Relaxed structures from a DFT study of acetylacetone (enol) adsorbed on hydroxylated monoclinic HfO2(001), with 7.6 bridging OH per nm²

They can include metastable forms and reference structures, such as a clean host or a free molecule. Learned potentials proposed many of the starting structures, and made any amorphous part.

A slab (C5H24Hf32O74), relaxed in r2SCAN+rVV10 with the first 36 atoms held:
135
Lattice="10.179 0 0 0 10.3684 0 0 0 32" pbc="T T F"
H 3.292 1.962 5
H 8.381 1.962 5.001
H 3.289 7.146 5
H 8.379 7.145 5
O 3.831 1.323 5.473
O 8.92 1.323 5.473
O 3.829 6.508 5.472
O 8.919 6.507 5.472
H 0.565 0.193 5.641
H 5.654 0.192 5.641
H 0.564 5.377 5.64
H 5.653 5.374 5.643
O 4.339 3.885 5.775
O 9.429 3.885 5.775
O 4.34 9.069 5.774
O 9.429 9.069 5.774
O 1.188 0.791 6.1
O 6.277 0.791 6.099
O 1.187 5.975 6.099
O 6.276 5.973 6.1
Hf 2.993 4.966 6.691
Hf 8.083 4.966 6.691
Hf 2.994 10.15 6.691
Hf 8.083 10.15 6.691
Hf 5.069 2.405 6.925
Hf 10.159 2.406 6.925
Hf 5.069 7.59 6.924
Hf 10.158 7.59 6.924
O 1.733 3.438 7.218
O 6.823 3.437 7.218
O 1.733 8.621 7.218
O 6.823 8.621 7.218
O 3.591 1.225 8.029
O 8.681 1.225 8.029
O 3.591 6.409 8.028
O 8.681 6.409 8.028
O 4.032 3.886 8.318
O 9.126 3.888 8.315
O 4.035 9.07 8.307
O 9.124 9.07 8.305
O 0.813 1.649 8.836
O 5.907 1.642 8.828
O 0.813 6.829 8.841
O 5.905 6.824 8.832
Hf 2.458 2.778 9.21
Hf 7.552 2.772 9.2
Hf 2.465 7.957 9.2
Hf 7.554 7.952 9.197
Hf 9.789 0.214 9.646
Hf 4.693 0.222 9.651
Hf 4.699 5.402 9.655
Hf 9.802 5.395 9.666
O 6.386 4.258 9.947
O 1.299 9.447 9.934
O 6.38 9.44 9.936
O 1.31 4.264 9.96
O 3.124 1.332 10.6
O 8.22 1.325 10.588
O 3.128 6.51 10.604
O 8.219 6.508 10.61
O 3.63 3.848 10.899
O 8.713 3.836 10.88
O 3.618 9.022 10.864
O 8.705 9.019 10.855
O 0.358 0.895 11.528
O 5.452 0.918 11.514
O 5.458 6.095 11.523
O 0.358 6.068 11.553
Hf 7.134 4.942 11.818
Hf 2.055 10.133 11.81
Hf 7.146 10.149 11.788
Hf 2.083 4.958 11.864
Hf 4.285 2.407 12.287
Hf 9.403 2.4 12.265
Hf 4.261 7.565 12.269
Hf 9.357 7.569 12.262
O 0.898 3.489 12.616
O 5.976 3.481 12.618
O 0.835 8.685 12.598
O 5.925 8.722 12.624
O 2.707 1.289 13.172
O 7.825 1.274 13.155
O 2.703 6.489 13.19
O 7.756 6.456 13.21
O 8.287 3.943 13.437
O 3.148 9.138 13.409
O 8.25 9.134 13.395
O 3.21 3.976 13.509
O 5.033 1.683 14.236
O 4.986 6.947 14.225
O 10.025 6.945 14.244
O 10.093 1.774 14.268
Hf 6.783 2.707 14.519
Hf 1.701 2.767 14.542
Hf 1.633 7.935 14.512
Hf 6.72 7.993 14.464
Hf 3.737 0.185 14.777
Hf 8.866 0.192 14.76
Hf 8.846 5.353 14.777
Hf 3.763 5.453 14.986
O 5.555 4.232 15.292
O 0.462 4.421 15.27
O 0.523 9.624 15.297
O 5.561 9.581 15.354
H 1.097 5.135 15.581
O 2.402 1.262 15.718
O 7.521 1.258 15.721
O 2.148 6.394 15.668
O 7.383 6.408 15.735
H 6.209 10.231 15.705
H 1.15 10.26 15.709
O 8.055 8.945 15.847
O 2.953 8.941 15.942
O 8.013 3.842 16.015
H 6.046 4.705 15.98
O 2.856 3.809 16.051
H 3.518 8.35 16.45
H 3.413 3.147 16.467
H 8.559 3.185 16.455
H 7.172 6.664 16.684
H 7.871 8.756 16.785
O 4.621 6.122 16.894
H 2.145 5.954 17.89
O 6.949 7.656 17.884
C 4.224 6.347 18.096
H 3.07 4.607 18.499
C 2.96 5.691 18.566
C 6.127 7.848 18.819
C 4.891 7.191 18.986
H 6.649 9.836 19.354
H 2.717 5.97 19.588
H 4.384 7.372 19.924
C 6.53 8.871 19.852
H 7.506 8.604 20.261
H 5.809 8.974 20.659

A slab (C5H24Hf32O74), relaxed in r2SCAN+rVV10 with the first 36 atoms held:
135
Lattice="10.179 0 0 0 10.3684 0 0 0 32" pbc="T T F"
H 3.292 1.962 5
H 8.381 1.962 5.001
H 3.289 7.146 5
H 8.379 7.145 5
O 3.831 1.323 5.473
O 8.92 1.323 5.473
O 3.829 6.508 5.472
O 8.919 6.507 5.472
H 0.565 0.193 5.641
H 5.654 0.192 5.641
H 0.564 5.377 5.64
H 5.653 5.374 5.643
O 4.339 3.885 5.775
O 9.429 3.885 5.775
O 4.34 9.069 5.774
O 9.429 9.069 5.774
O 1.188 0.791 6.1
O 6.277 0.791 6.099
O 1.187 5.975 6.099
O 6.276 5.973 6.1
Hf 2.993 4.966 6.691
Hf 8.083 4.966 6.691
Hf 2.994 10.15 6.691
Hf 8.083 10.15 6.691
Hf 5.069 2.405 6.925
Hf 10.159 2.406 6.925
Hf 5.069 7.59 6.924
Hf 10.158 7.59 6.924
O 1.733 3.438 7.218
O 6.823 3.437 7.218
O 1.733 8.621 7.218
O 6.823 8.621 7.218
O 3.591 1.225 8.029
O 8.681 1.225 8.029
O 3.591 6.409 8.028
O 8.681 6.409 8.028
O 4.032 3.88 8.305
O 9.127 3.887 8.304
O 4.043 9.074 8.308
O 9.112 9.07 8.335
O 0.81 1.639 8.835
O 5.912 1.638 8.84
O 0.822 6.827 8.822
O 5.906 6.83 8.822
Hf 2.459 2.767 9.195
Hf 7.561 2.771 9.203
Hf 2.465 7.958 9.194
Hf 7.537 7.965 9.216
Hf 4.698 5.396 9.636
Hf 9.79 5.412 9.647
Hf 4.722 0.211 9.665
Hf 9.777 0.222 9.67
O 6.386 4.25 9.929
O 1.295 4.262 9.937
O 1.286 9.437 9.939
O 6.402 9.446 9.992
O 3.15 1.33 10.592
O 8.208 1.336 10.645
O 3.132 6.511 10.584
O 8.217 6.527 10.594
O 3.612 3.846 10.866
O 8.718 3.846 10.851
O 3.627 9.025 10.852
O 8.711 9.054 10.96
O 0.384 0.92 11.507
O 0.354 6.109 11.52
O 5.471 6.089 11.473
O 5.46 0.894 11.576
Hf 2.038 4.96 11.806
Hf 7.167 4.977 11.783
Hf 2.053 10.114 11.798
Hf 7.15 10.114 11.93
Hf 4.266 2.401 12.244
Hf 4.318 7.567 12.232
Hf 9.368 2.382 12.265
Hf 9.368 7.596 12.32
O 0.83 3.537 12.625
O 5.92 3.551 12.619
O 6.009 8.626 12.619
O 0.873 8.686 12.62
O 2.699 1.277 13.148
O 2.732 6.461 13.149
O 7.817 6.445 13.173
O 7.791 1.281 13.307
O 3.156 3.946 13.427
O 8.244 3.939 13.373
O 3.201 9.118 13.394
O 8.288 9.102 13.651
O 5.042 6.84 14.127
O 10.135 1.709 14.16
O 10.159 6.873 14.237
O 4.941 1.833 14.256
Hf 1.7 2.751 14.522
Hf 6.704 2.831 14.452
Hf 1.733 7.896 14.5
Hf 3.729 0.212 14.738
Hf 8.911 5.336 14.74
Hf 6.715 7.87 14.653
Hf 3.779 5.377 14.784
Hf 8.965 0.278 14.969
O 5.592 9.683 15.09
O 0.55 9.519 15.265
O 0.532 4.349 15.371
O 5.629 4.427 15.374
H 6.167 10.339 15.55
O 2.367 1.266 15.712
H 6.276 5.071 15.749
O 2.415 6.425 15.701
O 7.601 6.357 15.705
O 7.162 1.204 15.807
H 1.156 4.975 15.796
H 1.149 10.097 15.779
O 8.11 3.654 15.874
O 2.99 3.802 15.983
O 3.004 8.991 15.952
O 7.98 8.957 16.247
H 8.743 3.03 16.274
H 3.684 8.371 16.264
H 3.528 3.133 16.41
O 5.457 7.552 16.561
H 7.435 1.43 16.706
O 9.465 1.197 16.758
H 0.211 1.31 17
H 0.006 8.298 17.548
C 8.092 8.585 17.49
C 5.813 7.58 17.773
C 9.415 8.797 18.143
H 9.659 9.86 18.138
C 7.071 8.008 18.232
H 3.815 7.4 18.497
H 4.798 5.96 18.686
C 4.815 7.052 18.762
H 9.427 8.408 19.158
H 7.284 7.838 19.278
H 5.052 7.327 19.787

The free adsorbate (C5H8O2), relaxed in r2SCAN+rVV10:
15
C5H8O2
C -2.405 -0.608 -0.695
C -0.921 -0.411 -0.819
O -0.354 -0.662 -1.906
C -0.186 0.063 0.312
C 1.17 0.254 0.211
C 2.029 0.747 1.318
O 1.811 0.001 -0.909
H -2.808 -0.994 -1.627
H -2.888 0.34 -0.451
H -2.628 -1.299 0.12
H -0.692 0.275 1.243
H 2.547 1.655 1.001
H 1.449 0.953 2.214
H 2.797 0.005 1.543
H 1.078 -0.32 -1.555
